Relaxed point defects in BeSnP2 (I-42d)

Each is one defect in a periodic cell, named by the atoms that it adds and removes. Nearby atoms may have rearranged, and its site needn't be the most stable one. Unless it was free, the lattice is the bulk crystal's, which may come from another functional.

One interstitial H atom (Be12HP24Sn12, charge +1), relaxed in r2SCAN:
49
Lattice="2.7038 -8.1115 -5.4369 2.7038 8.1115 -5.4369 8.1115 -2.7038 5.4369" pbc="T T T"
Be 5.403 -2.694 -8.177
Sn 8.177 -0.035 -8.08
P 4.053 -3.743 -6.796
P 6.729 -1.611 -6.789
P 4.052 1.652 -6.792
Sn 5.526 -5.272 -5.473
Be 2.712 -2.661 -5.44
Be 8.126 -2.659 -5.449
Sn 5.404 0.035 -5.427
Sn 5.376 5.428 -5.414
H 3.284 -7.128 -4.89
P 12.404 -4.058 -4.078
P 3.784 -1.321 -4.07
P 9.186 -1.318 -4.079
P 7.033 1.38 -4.077
P 3.765 4.06 -4.074
P 7.083 -3.97 -4.043
P 4 -6.469 -3.847
Be 8.129 -5.378 -2.718
Sn 5.408 -2.653 -2.701
Sn 10.801 -2.664 -2.719
Be 2.696 0.036 -2.735
Be 8.104 0.024 -2.727
Sn 5.405 2.722 -2.726
Sn 10.782 2.7 -2.748
Be 2.661 -5.284 -2.64
P 9.402 -9.704 -1.408
P 9.467 -4.298 -1.351
P 1.348 -1.086 -1.398
P 4.046 1.099 -1.352
P 9.448 1.092 -1.359
P 6.751 4.35 -1.364
P 6.781 -6.452 -1.343
P 4.058 -4.27 -1.32
P 6.767 -1.041 -1.349
Be 10.542 5.113 -0.284
Sn 8.115 -8.084 0.028
Be 5.405 -5.389 -0.003
Sn 8.108 -2.676 0.002
Be 5.411 0.028 -0.007
Be 10.804 0.018 -0.013
Sn 8.073 2.698 -0.012
P 6.477 -4.036 1.346
P 4.322 -1.328 1.336
P 9.749 -6.717 1.354
P 9.735 -1.325 1.355
P 6.475 1.361 1.378
Be 5.367 -2.704 2.674
Sn 8.126 0.02 2.714

One interstitial H atom (Be12HP24Sn12, charge -1), loosely relaxed in r2SCAN:
49
Lattice="2.7038 -8.1115 -5.4369 2.7038 8.1115 -5.4369 8.1115 -2.7038 5.4369" pbc="T T T"
Be 5.361 -2.673 -8.112
Sn 8.103 -0.024 -8.14
Be 5.4 2.684 -8.146
P 4.06 -3.796 -6.765
P 6.747 -1.654 -6.783
P 4.049 1.615 -6.782
Be 8.122 -2.73 -5.451
Sn 5.433 -5.441 -5.438
Be 2.698 -2.72 -5.424
Sn 5.426 -0.002 -5.421
Sn 10.802 -0.018 -5.415
Be 8.11 2.657 -5.423
H 2.787 5.299 -5.161
P 3.513 4.31 -4.333
P 3.784 -6.772 -4.069
P 7.035 -4.066 -4.066
P 12.431 -4.059 -4.091
P 3.784 -1.36 -4.069
P 9.156 -1.362 -4.067
P 7.054 1.314 -4.047
Sn 5.314 2.755 -2.849
Be 8.113 -5.425 -2.712
Sn 5.4 -2.73 -2.705
Sn 10.8 -2.706 -2.735
Be 2.724 0.015 -2.723
Be 8.078 -0.042 -2.735
Sn 10.795 2.689 -2.673
Be 8.101 5.377 -2.692
P 6.763 -6.497 -1.351
P 1.372 -1.048 -1.395
P 9.388 1.038 -1.389
P 6.745 4.302 -1.364
P 9.456 -9.754 -1.341
P 4.052 -4.36 -1.336
P 9.457 -4.341 -1.342
P 6.756 -1.107 -1.339
P 4.083 1.06 -1.346
Be 10.757 -0.027 -0.053
Sn 2.729 -2.669 -0.012
Sn 8.109 -2.729 0.028
Be 0.015 -0.009 -0.008
Be 5.405 -0.014 0.009
Sn 8.08 2.7 -0.01
P 9.722 -6.765 1.386
P 6.473 -4.083 1.38
P 4.351 -1.357 1.387
P 9.736 -1.343 1.364
P 6.475 1.334 1.371
Sn 8.107 -0.001 2.74

One interstitial H atom (Be12HP24Sn12, atomic moments summing to 0.5 μB), loosely relaxed in r2SCAN:
49
Lattice="2.7038 -8.1115 -5.4369 2.7038 8.1115 -5.4369 8.1115 -2.7038 5.4369" pbc="T T T"
Be 5.397 2.69 -8.16
Be 5.357 -2.664 -8.111
Sn 8.1 -0.011 -8.146
P 4.044 -3.792 -6.78
P 6.745 -1.638 -6.785
P 4.047 1.616 -6.798
Sn 5.406 -5.419 -5.429
Be 8.101 -2.716 -5.445
Sn 5.393 -0.007 -5.432
Sn 10.809 -0.013 -5.424
Be 8.116 2.681 -5.443
Be 2.708 8.095 -5.435
H 2.891 5.137 -5.111
P 3.609 4.23 -4.266
P 3.776 -6.773 -4.072
P 7.029 -4.061 -4.074
P 3.768 -1.362 -4.079
P 9.151 -1.346 -4.081
P 7.028 1.34 -4.083
P 12.398 -4.024 -4.044
Be 8.102 -5.421 -2.721
Sn 5.397 -2.714 -2.725
Sn 10.761 -2.682 -2.714
Be 2.694 0.001 -2.738
Be 8.071 -0.015 -2.732
Sn 5.408 2.688 -2.712
Sn 10.804 2.69 -2.702
Be 8.115 5.39 -2.712
P 6.762 -6.5 -1.355
P 4.061 -4.355 -1.36
P 1.364 -1.069 -1.372
P 6.746 -1.093 -1.356
P 4.037 1.062 -1.352
P 9.404 1.053 -1.384
P 9.457 -9.755 -1.343
P 9.439 -4.336 -1.35
P 6.761 4.329 -1.35
Be 10.767 -0.047 -0.053
Be 10.798 -5.417 -0.002
Sn 2.765 -2.677 -0.025
Sn 8.094 -2.714 0.014
Be 5.41 -0.007 0
Sn 8.097 2.698 0.013
P 9.725 -6.764 1.37
P 6.475 -4.077 1.369
P 4.348 -1.344 1.384
P 9.724 -1.35 1.358
P 6.473 1.339 1.365
Sn 8.096 -0.009 2.729

One interstitial Li atom (Be32LiP64Sn32, charge +1), relaxed in r2SCAN:
129
Lattice="10.8154 10.8154 0 -10.8154 10.8154 0 0 10.8154 10.8738" pbc="T T T"
Be -5.384 5.406 -0.001
Be -0.002 5.415 0
Be 5.39 5.405 -0.001
Sn -7.996 8.08 0.011
Sn -2.696 8.105 0.002
Sn 2.695 8.106 0.003
Sn 7.996 8.133 0.017
Be 0.001 10.824 0
Be 5.384 10.832 0.001
Be 10.795 10.83 0.012
Sn 2.696 13.515 0.003
Sn 8.119 13.512 0.004
Be 0.019 16.218 0.012
P -1.072 9.464 1.348
P 4.323 9.465 1.349
P -6.493 14.861 1.349
P -1.076 14.88 1.349
P 4.343 14.863 1.341
P -1.073 4.053 1.35
P -4.323 6.757 1.369
P 1.073 6.757 1.371
P -6.451 9.484 1.367
P -9.739 12.154 1.369
P -4.322 12.174 1.371
P 1.074 12.168 1.372
P 6.471 12.178 1.364
P 1.155 17.537 1.423
P -4.366 17.553 1.393
P -1.163 20.322 1.407
Be 0 2.705 2.712
Sn 2.7 5.399 2.714
Be -5.388 8.115 2.723
Be 0.002 8.12 2.716
Be 5.39 8.125 2.725
Sn -2.698 10.81 2.714
Sn 2.704 10.814 2.72
Be -5.406 13.526 2.717
Be 0.003 13.531 2.714
Be 5.409 13.53 2.726
Sn -2.704 16.215 2.726
Sn 8.116 16.215 2.718
Be -0.002 18.935 2.734
Sn 2.705 21.626 2.725
Sn 8.046 10.862 2.787
Sn 2.767 16.171 2.782
P -1.35 7.031 4.075
P -4.051 9.189 4.078
P 1.353 9.187 4.075
P -6.757 12.44 4.077
P -1.355 12.449 4.069
P 4.055 12.44 4.082
P -9.46 14.58 4.068
P -4.058 14.59 4.078
P 1.346 14.582 4.094
P 6.762 14.597 4.083
P -6.764 17.841 4.078
P -1.35 17.844 4.08
P 4.075 17.854 4.096
P -4.076 19.993 4.098
P 1.348 20.004 4.078
P -1.346 23.269 4.095
Be -2.707 8.118 5.427
Be 2.707 8.121 5.426
Sn 0.005 10.827 5.416
Be -8.112 13.524 5.434
Be -2.705 13.527 5.436
Be 2.707 13.52 5.45
Sn -5.407 16.217 5.437
Sn 0.001 16.219 5.448
Sn 10.809 16.199 5.416
Be -2.699 18.936 5.44
Be 2.697 18.934 5.438
Sn -0.002 21.625 5.447
Sn 5.406 21.623 5.436
Be 8.106 13.537 5.45
Sn 5.419 16.216 5.455
Sn -5.42 21.632 5.454
P -1.64 9.489 6.778
P -3.782 12.167 6.783
P 1.625 12.159 6.796
P -7.03 14.865 6.804
P -1.627 14.866 6.807
P 3.783 14.871 6.813
P -9.17 17.546 6.753
P -3.77 17.568 6.779
P 1.628 17.576 6.789
P 7.039 17.587 6.795
P -7.037 20.267 6.815
P -1.626 20.277 6.811
P 3.769 20.284 6.801
P -3.782 22.984 6.792
P 1.626 22.986 6.786
P -1.626 25.696 6.82
Sn 0.004 8.104 8.032
Sn -5.383 18.923 8.146
Sn 5.386 18.92 8.147
Be -2.705 10.831 8.155
Sn 0.002 13.516 8.157
Be -8.105 16.22 8.152
Be -2.695 16.228 8.155
Be 2.704 16.23 8.157
Be 8.103 16.236 8.161
Sn 0.001 18.921 8.158
Be -8.1 21.637 8.158
Be -2.7 21.64 8.157
Be 2.697 21.64 8.156
Sn -5.406 24.331 8.16
Sn 0 24.328 8.157
Sn 5.41 24.327 8.158
P -1.35 11.884 9.513
P -4.043 15.134 9.513
P 1.35 15.143 9.516
P -6.722 17.271 9.491
P -1.35 17.295 9.515
P 4.048 17.297 9.519
P -9.458 20.507 9.523
P -4.046 20.551 9.518
P 1.35 20.551 9.515
P 6.724 20.575 9.494
P -6.757 22.702 9.52
P -1.349 22.705 9.517
P 4.044 22.711 9.514
P -4.057 25.962 9.522
P 1.353 25.962 9.512
P -1.353 28.16 9.528
Li 0.002 29.739 10.817
Sn 2.697 13.51 10.87
Be -5.392 21.649 10.871
Sn -2.699 24.332 10.872

One interstitial S atom (Be12P24SSn12, charge -2), loosely relaxed in r2SCAN:
49
Lattice="2.7038 -8.1115 -5.4369 2.7038 8.1115 -5.4369 8.1115 -2.7038 5.4369" pbc="T T T"
Be 5.379 0.01 -10.799
Be 5.469 -2.72 -8.112
Sn 8.116 -0.027 -8.051
P 4.129 -3.774 -6.787
P 6.742 -1.672 -6.736
Be 8.03 -2.933 -5.569
Sn 5.294 0.162 -5.633
Be 2.865 -2.585 -5.483
Be 8.119 2.713 -5.378
Sn 5.346 -5.454 -5.335
Sn 5.443 5.373 -5.345
Sn 10.759 0.086 -5.179
Be 2.668 2.712 -5.104
P 9.05 -1.664 -4.279
P 3.872 -1.288 -4.055
P 7.033 1.284 -4.144
P 3.709 -6.792 -3.957
P 7.012 -4.11 -4.04
P 9.084 -6.784 -3.913
P 12.473 -3.962 -3.91
P 3.877 4.017 -3.938
Be 7.981 -0.304 -3.036
Be 2.645 -5.279 -2.725
Sn 5.411 -2.692 -2.694
Sn 10.709 -2.636 -2.682
Sn 5.486 2.557 -2.662
Be 8.051 -5.423 -2.608
Be 2.752 -0.091 -2.608
Be 8.167 5.417 -2.645
P 9.834 0.636 -2.481
P 11.617 -0.553 -1.623
P 6.808 -1.048 -1.368
P 6.792 4.25 -1.396
P 6.748 -6.485 -1.264
P 4.047 -4.343 -1.308
P 9.475 -4.319 -1.298
P 4.048 1.039 -1.262
P 9.403 -9.709 -1.201
P 1.384 -1.08 -1.213
S 9.106 0.976 -0.417
Sn 8.146 -2.652 0.045
Be 5.436 -0.007 0.046
Sn 7.933 2.934 0.372
P 9.99 -6.594 1.244
P 6.524 -4.009 1.388
P 4.367 -1.355 1.436
P 9.752 -1.439 1.58
Sn 8.315 -5.302 2.606
Sn 8.087 -0.009 2.856

One interstitial S atom (Be12P24SSn12), loosely relaxed in r2SCAN:
49
Lattice="2.7038 -8.1115 -5.4369 2.7038 8.1115 -5.4369 8.1115 -2.7038 5.4369" pbc="T T T"
Be 5.368 -2.727 -8.165
Be 5.098 2.999 -7.828
P 4.035 -3.821 -6.8
P 6.725 -1.63 -6.828
P 3.908 1.62 -6.71
Sn 5.554 -5.456 -5.647
Be 8.078 -2.716 -5.463
Sn 5.399 0.02 -5.473
Sn 10.817 -0.002 -5.422
Sn 5.332 5.558 -5.309
P 4.172 -7.253 -4.599
P 6.998 -4.08 -4.099
P 12.406 -4.071 -4.086
P 3.783 -1.375 -4.125
P 9.171 -1.37 -4.104
P 7.065 1.349 -4.14
P 3.743 4.058 -4.069
S 4.07 -5.913 -2.989
Be 8.095 -5.44 -2.756
Be 2.713 -0.021 -2.781
Be 8.107 -0.016 -2.76
Sn 5.455 2.71 -2.809
Sn 10.766 2.686 -2.762
Sn 5.552 -8.228 -2.692
Sn 5.341 -2.742 -2.709
Sn 10.777 -2.715 -2.727
Be 8.13 5.354 -2.739
P 4.178 1.019 -1.511
P 9.412 -9.746 -1.372
P 6.773 -6.487 -1.355
P 9.449 -4.373 -1.377
P 1.324 -1.105 -1.439
P 6.781 -1.117 -1.414
P 9.42 1.081 -1.372
P 6.742 4.325 -1.384
P 3.944 -4.144 -1.148
Be 5.457 -0.038 -0.063
Be 10.694 5.275 -0.14
Be 5.39 -5.389 -0.034
Be 10.813 -5.44 -0.012
Sn 8.109 -2.729 -0.026
Be 10.717 0.011 0.032
Sn 8.073 2.7 -0.013
P 6.475 -4.063 1.337
P 6.467 1.32 1.331
P 9.707 -6.745 1.374
P 4.455 -1.39 1.367
P 9.695 -1.359 1.37
Sn 8.07 -0.024 2.72

One interstitial S atom (Be12P24SSn12, charge +2), loosely relaxed in r2SCAN:
49
Lattice="2.7038 -8.1115 -5.4369 2.7038 8.1115 -5.4369 8.1115 -2.7038 5.4369" pbc="T T T"
Be 5.412 -2.685 -8.205
Sn 8.063 0.069 -8.132
Be 5.489 2.725 -7.324
P 4.06 -3.759 -6.883
P 6.736 -1.607 -6.818
P 3.992 1.52 -6.623
Sn 5.584 -5.35 -5.68
Sn 10.657 -0.101 -5.62
Be 8.109 -2.701 -5.479
Be 2.672 2.7 -5.363
Sn 5.437 -0.071 -5.331
Be 8.24 2.666 -5.3
Sn 5.393 5.486 -5.276
P 3.888 -6.868 -4.528
P 7.011 -4.041 -4.107
P 12.452 -4.047 -4.126
P 3.759 -1.418 -4.061
P 9.165 -1.357 -4.093
P 7.088 1.319 -4.051
P 3.786 4.043 -4.047
S 3.135 -4.975 -3.793
Be 8.121 -5.389 -2.791
Sn 10.845 -2.671 -2.797
Be 2.733 -0.011 -2.757
Sn 5.469 2.7 -2.761
Be 8.092 5.394 -2.75
Sn 5.395 -2.738 -2.677
Be 8.121 -0.028 -2.699
Sn 10.84 2.661 -2.627
P 9.459 -4.261 -1.459
P 4.148 1.033 -1.457
P 6.728 -6.403 -1.413
P 1.43 -1.112 -1.378
P 6.769 4.33 -1.374
P 6.768 -1.098 -1.349
P 9.473 1.03 -1.329
P 4.207 -4.212 -0.981
Be 10.858 -5.28 -0.19
Be 10.712 5.299 -0.168
Sn 8.139 -2.7 -0.008
Be 5.429 0.002 -0.025
Sn 8.114 2.701 -0.019
P 9.541 -6.606 0.931
P 6.48 1.361 1.322
P 6.581 -4.078 1.421
P 9.73 -1.36 1.39
P 4.33 -1.257 1.413
Sn 8.094 0.021 2.67
P 6.735 -1.638 3.989

One interstitial S atom (Be12P24SSn12, charge +1, atomic moments summing to 0.5 μB), loosely relaxed in r2SCAN:
49
Lattice="2.7038 -8.1115 -5.4369 2.7038 8.1115 -5.4369 8.1115 -2.7038 5.4369" pbc="T T T"
Be 5.418 -2.692 -8.186
Be 5.475 2.718 -7.488
P 4.069 -3.761 -6.858
P 6.76 -1.624 -6.804
P 4.008 1.543 -6.649
Sn 5.53 -5.394 -5.598
Be 8.114 -2.708 -5.46
Sn 5.445 -0.057 -5.359
Be 2.681 2.704 -5.375
Be 8.219 2.681 -5.325
Sn 5.416 5.47 -5.303
P 3.987 -6.997 -4.41
P 12.46 -4.054 -4.114
P 7.017 -4.048 -4.101
P 3.768 -1.396 -4.078
P 9.176 -1.334 -4.11
P 7.083 1.334 -4.057
S 2.999 -5.001 -3.958
P 3.793 4.048 -4.048
Be 8.115 -5.397 -2.781
Sn 10.848 -2.65 -2.803
Be 2.73 -0.013 -2.751
Sn 5.434 -8.115 -2.702
Sn 5.369 -2.758 -2.696
Be 8.121 -0.023 -2.709
Sn 5.461 2.698 -2.737
Sn 10.785 2.725 -2.638
P 9.467 -4.245 -1.476
P 9.464 -9.736 -1.378
P 6.719 -6.415 -1.422
P 1.421 -1.117 -1.375
P 6.764 -1.108 -1.373
P 4.134 1.035 -1.434
P 6.778 4.33 -1.36
P 9.469 1.043 -1.333
P 4.171 -4.257 -1.05
Be 10.846 -5.258 -0.189
Sn 7.995 -8.136 -0.145
Be 10.778 5.303 -0.124
Sn 8.132 -2.704 -0.01
Be 5.438 -0.019 -0.026
Sn 8.108 2.695 0
P 9.442 -6.447 0.978
P 6.481 1.34 1.339
P 6.528 -4.036 1.412
P 9.729 -1.357 1.383
P 4.389 -1.324 1.41
Be 5.421 -2.707 2.722
Sn 8.103 0.01 2.707

One interstitial Cu atom (Be32CuP64Sn32, charge +1), relaxed in r2SCAN:
129
Lattice="10.8154 10.8154 0 -10.8154 10.8154 0 0 10.8154 10.8738" pbc="T T T"
Be -0.002 5.414 0
Be 5.389 5.405 0
Sn -7.992 8.085 0.016
Sn -2.697 8.107 0.003
Sn 2.694 8.108 0.003
Sn 7.995 8.126 0.019
Be 0 10.828 0
Be 5.383 10.832 0.001
Be 10.8 10.815 0.012
Sn -2.696 13.526 0
Sn 2.696 13.519 0.002
Sn 8.12 13.509 0.003
Be 0.016 16.238 0.014
P -1.072 9.467 1.348
P 4.322 9.466 1.349
P -6.494 14.86 1.347
P 4.345 14.863 1.338
P -1.073 4.052 1.35
P -4.324 6.759 1.37
P 1.072 6.758 1.371
P -6.448 9.493 1.373
P -9.74 12.147 1.37
P -4.322 12.18 1.369
P 1.074 12.172 1.372
P 6.471 12.177 1.363
P -1.074 14.893 1.351
P -4.368 17.548 1.399
P 1.14 17.562 1.425
P -1.143 20.294 1.401
Be 0.001 2.702 2.711
Sn 2.7 5.399 2.712
Be -5.388 8.119 2.724
Be 0.001 8.121 2.716
Be 5.39 8.124 2.726
Sn -2.7 10.813 2.712
Sn 2.704 10.816 2.72
Be -5.407 13.528 2.718
Be 0.002 13.537 2.713
Be 5.41 13.53 2.726
Sn -2.704 16.216 2.732
Sn 8.115 16.215 2.718
Sn 2.705 21.627 2.731
Sn 8.054 10.854 2.774
Sn 2.761 16.175 2.768
Be 0 18.936 2.75
P -1.35 7.032 4.075
P -4.05 9.191 4.077
P 1.352 9.188 4.075
P -6.756 12.442 4.081
P 4.055 12.442 4.081
P -1.356 12.453 4.067
P -9.46 14.579 4.067
P -4.059 14.591 4.082
P 1.346 14.585 4.091
P 6.761 14.597 4.082
P -6.765 17.84 4.076
P -1.353 17.844 4.087
P 4.07 17.856 4.09
P -4.072 19.993 4.094
P 1.35 20.007 4.087
P -1.348 23.266 4.091
Be -2.708 8.121 5.425
Be 2.707 8.121 5.424
Sn 0.004 10.829 5.414
Sn 5.399 10.817 5.448
Be -8.112 13.526 5.436
Be -2.705 13.528 5.437
Be 2.708 13.525 5.445
Be 8.105 13.535 5.446
Sn -5.408 16.219 5.439
Sn 5.414 16.217 5.448
Sn 10.81 16.199 5.413
Be -2.701 18.938 5.444
Be 2.698 18.935 5.441
Sn 5.407 21.623 5.438
Sn 0.002 16.218 5.45
Sn -0.003 21.629 5.45
P -1.645 9.494 6.778
P -3.782 12.168 6.785
P 1.624 12.165 6.79
P -7.03 14.866 6.806
P -1.625 14.864 6.81
P 3.782 14.873 6.812
P -9.165 17.541 6.751
P -3.772 17.57 6.781
P 1.628 17.576 6.792
P 7.034 17.589 6.788
P -7.034 20.267 6.81
P -1.628 20.28 6.814
P 3.771 20.285 6.804
P -3.782 22.985 6.79
P 1.624 22.992 6.79
P -1.626 25.693 6.814
Sn 0.004 8.103 8.016
Be 2.733 10.835 8.134
Be 8.089 16.227 8.139
Sn -5.384 18.925 8.148
Sn 5.386 18.921 8.149
Be -2.706 10.833 8.158
Sn 0.001 13.511 8.162
Be -8.104 16.219 8.155
Be -2.694 16.229 8.155
Be 2.703 16.23 8.159
Sn 0.001 18.922 8.159
Be -2.7 21.644 8.159
Be 2.697 21.643 8.156
Sn -5.406 24.332 8.156
Sn 0 24.336 8.162
Sn 5.41 24.327 8.161
P -1.349 11.876 9.517
P -4.041 15.134 9.513
P 1.35 15.141 9.517
P -6.724 17.272 9.493
P -1.35 17.296 9.516
P 4.048 17.298 9.52
P -9.446 20.513 9.518
P -4.048 20.553 9.519
P 1.349 20.553 9.516
P 6.726 20.574 9.496
P -6.757 22.702 9.517
P -1.351 22.711 9.519
P 4.043 22.712 9.514
P -4.057 25.965 9.519
P 1.351 25.973 9.517
P -1.363 28.147 9.526
Cu 0.008 29.728 10.708
Sn 2.694 13.506 10.871
Be -5.383 16.223 10.872
Be -5.392 21.653 10.871

One interstitial Cl atom (Be12ClP24Sn12, charge -1), loosely relaxed in r2SCAN:
49
Lattice="2.7038 -8.1115 -5.4369 2.7038 8.1115 -5.4369 8.1115 -2.7038 5.4369" pbc="T T T"
Be 5.415 -0.006 -10.826
Be 5.384 -2.724 -8.148
Sn 8.102 -0.004 -8.098
Be 5.405 2.69 -8.119
P 4.068 -3.797 -6.762
P 6.686 -1.619 -6.775
P 4.041 1.581 -6.795
Sn 5.416 -5.422 -5.39
Be 2.694 -2.75 -5.416
Be 8.018 -2.643 -5.415
Sn 5.295 -0.038 -5.432
Sn 10.823 0.001 -5.39
Sn 5.454 5.338 -5.316
Be 2.992 2.367 -5.054
P 6.903 1.408 -4.175
P 12.418 -4.068 -4.076
P 9.148 -1.339 -4.075
P 3.778 -6.763 -4.028
P 7.046 -4.062 -4.043
P 3.761 -1.443 -4.014
P 3.842 4.004 -3.943
Be 7.947 0.001 -2.886
Be 8.142 -5.433 -2.703
Sn 5.43 -2.719 -2.663
Sn 10.766 -2.71 -2.715
Sn 5.455 2.723 -2.596
Be 2.788 -0.191 -2.512
P 8.601 1.96 -2.378
P 6.786 -1.024 -1.386
P 9.486 -9.733 -1.321
P 6.779 -6.483 -1.326
P 4.058 -4.35 -1.332
P 9.458 -4.337 -1.327
P 4.096 1.053 -1.272
P 6.67 4.512 -1.313
P 1.418 -1.128 -1.186
Cl 9.512 0.458 -0.333
Sn 8.04 2.825 -0.077
Be 5.425 -5.378 -0.012
Sn 8.152 -2.635 0.03
Be 5.462 0.001 0.037
P 6.494 -3.986 1.336
P 9.757 -6.773 1.398
P 4.363 -1.317 1.41
P 6.55 1.345 1.376
P 9.861 -1.611 1.634
Sn 8.173 -5.296 2.708
Be 5.416 -2.668 2.741
Sn 8.191 -0.044 2.727

One interstitial Cl atom (Be12ClP24Sn12, charge +1), loosely relaxed in r2SCAN:
49
Lattice="2.7038 -8.1115 -5.4369 2.7038 8.1115 -5.4369 8.1115 -2.7038 5.4369" pbc="T T T"
Be 5.405 0.011 -10.842
Be 5.339 2.712 -8.151
Sn 8.09 0.057 -8.091
Be 5.401 -2.501 -7.929
P 3.969 1.548 -6.889
P 4.055 -3.786 -6.792
P 6.739 -1.488 -6.627
Sn 5.374 -5.409 -5.409
Be 8.077 -2.713 -5.413
Sn 10.788 -0.008 -5.427
Sn 5.262 0.054 -5.372
Be 8.074 2.711 -5.429
Cl 2.962 4.05 -5.031
P 7.004 -4.067 -4.063
P 3.703 -1.392 -4.068
P 9.151 -1.38 -4.098
P 6.945 1.363 -4.122
P 3.756 -6.748 -4.038
P 12.46 -4.052 -4.048
P 4.287 4.533 -3.508
Be 7.929 -0.087 -2.859
Sn 10.741 -2.779 -2.771
Be 8.084 -5.424 -2.724
Sn 5.34 -2.741 -2.735
Be 2.637 -0.056 -2.726
Sn 10.761 2.669 -2.712
Be 8.125 5.426 -2.684
Sn 5.515 2.59 -2.537
P 9.205 1.01 -1.564
P 9.41 -4.363 -1.362
P 6.685 -1.116 -1.378
P 9.472 -9.727 -1.328
P 6.753 -6.453 -1.32
P 3.99 -4.341 -1.319
P 1.319 -1.108 -1.309
P 3.979 1.043 -1.335
P 6.787 4.358 -1.289
Be 10.428 -0.39 -0.354
Be 10.77 -5.433 -0.021
Sn 8.008 -2.773 -0.02
Sn 2.925 -2.518 0.029
Be 5.424 0.045 -0.004
Sn 8.136 2.698 0.023
P 9.631 -1.457 1.339
P 9.696 -6.759 1.365
P 6.42 -4.075 1.393
P 6.489 1.375 1.352
P 4.436 -1.208 1.461
Sn 8.098 0.003 2.703

One interstitial Cl atom (Be12ClP24Sn12, atomic moments summing to 0.5 μB), loosely relaxed in r2SCAN:
49
Lattice="2.7038 -8.1115 -5.4369 2.7038 8.1115 -5.4369 8.1115 -2.7038 5.4369" pbc="T T T"
Be 5.407 0.008 -10.829
Be 5.384 -2.726 -8.148
Sn 8.11 0.003 -8.114
Be 5.415 2.699 -8.127
P 4.073 -3.792 -6.764
P 6.7 -1.617 -6.791
P 4.048 1.604 -6.801
Sn 5.313 -0.037 -5.46
Sn 5.422 -5.419 -5.399
Be 2.708 -2.733 -5.424
Be 8.019 -2.648 -5.426
Sn 10.817 0.004 -5.402
Sn 5.452 5.344 -5.331
Be 3.012 2.382 -5.081
P 6.905 1.385 -4.189
P 12.42 -4.044 -4.057
P 9.153 -1.339 -4.083
P 3.781 -6.756 -4.037
P 7.041 -4.055 -4.049
P 3.777 -1.42 -4.026
P 3.839 4.009 -3.959
Be 7.914 -0.008 -2.92
Be 8.125 -5.425 -2.704
Sn 5.424 -2.722 -2.67
Sn 10.762 -2.693 -2.698
Sn 5.445 2.698 -2.621
Be 2.788 -0.171 -2.531
P 8.801 1.779 -2.081
P 6.775 -1.044 -1.382
P 6.657 4.508 -1.36
P 9.477 -9.731 -1.324
P 6.775 -6.48 -1.329
P 4.059 -4.346 -1.331
P 9.456 -4.342 -1.327
P 4.093 1.057 -1.281
P 1.41 -1.115 -1.192
Cl 9.437 0.402 -0.322
Be 5.423 -5.393 -0.004
Sn 8.143 -2.657 0.016
Be 5.452 0.001 0.029
Sn 7.964 2.922 0.005
P 6.495 -4.011 1.35
P 9.763 -6.77 1.384
P 4.36 -1.322 1.398
P 6.525 1.349 1.384
P 9.832 -1.588 1.614
Sn 8.216 -5.282 2.692
Be 5.425 -2.667 2.732
Sn 8.172 -0.029 2.741

One interstitial N atom (Be12NP24Sn12, charge -1), loosely relaxed in r2SCAN:
49
Lattice="2.7038 -8.1115 -5.4369 2.7038 8.1115 -5.4369 8.1115 -2.7038 5.4369" pbc="T T T"
Be 5.417 -2.599 -8.144
Be 5.373 2.731 -8.145
P 6.721 -1.537 -6.766
P 4.08 -3.66 -6.75
P 3.962 1.743 -6.735
Sn 5.393 -5.386 -5.47
Be 8.098 -2.653 -5.461
Be 8.069 2.662 -5.459
Sn 5.31 0.072 -5.414
P 3.764 -6.716 -4.081
P 7.049 -4.055 -4.119
P 12.419 -3.963 -4.076
P 3.764 -1.372 -4.051
P 9.201 -1.32 -4.099
P 6.985 1.37 -4.077
P 3.814 4.174 -4.023
Be 8.086 -5.419 -2.794
Sn 5.424 -2.723 -2.759
Sn 5.394 -8.078 -2.729
Sn 10.784 -2.654 -2.66
Be 8.096 0.025 -2.748
Sn 5.376 2.741 -2.713
Be 2.72 -0.165 -2.607
P 6.768 -6.473 -1.378
P 9.436 -4.415 -1.447
P 4.056 -4.334 -1.367
P 6.789 -1.094 -1.377
P 4.03 1.071 -1.38
P 9.403 1.18 -1.406
P 6.746 4.422 -1.399
P 1.362 -1.117 -1.296
Sn 8.148 -8.112 -0.05
Sn 8.058 -2.847 -0.068
Be 5.423 0.015 -0.063
Be 10.827 -10.769 -0.028
Be 10.791 -5.378 0.001
Sn 2.746 -2.711 0.032
Sn 8.088 2.807 -0.029
Be 10.587 0.246 0.168
P 9.931 -1.932 1.193
P 6.393 -4.101 1.329
P 4.353 -1.283 1.336
N 9.583 -0.307 1.338
P 6.43 1.422 1.268
P 9.722 -6.734 1.35
Sn 8.093 -5.36 2.695
Be 5.425 -2.654 2.662
Sn 8.138 0.25 2.661
P 6.859 -1.565 3.962
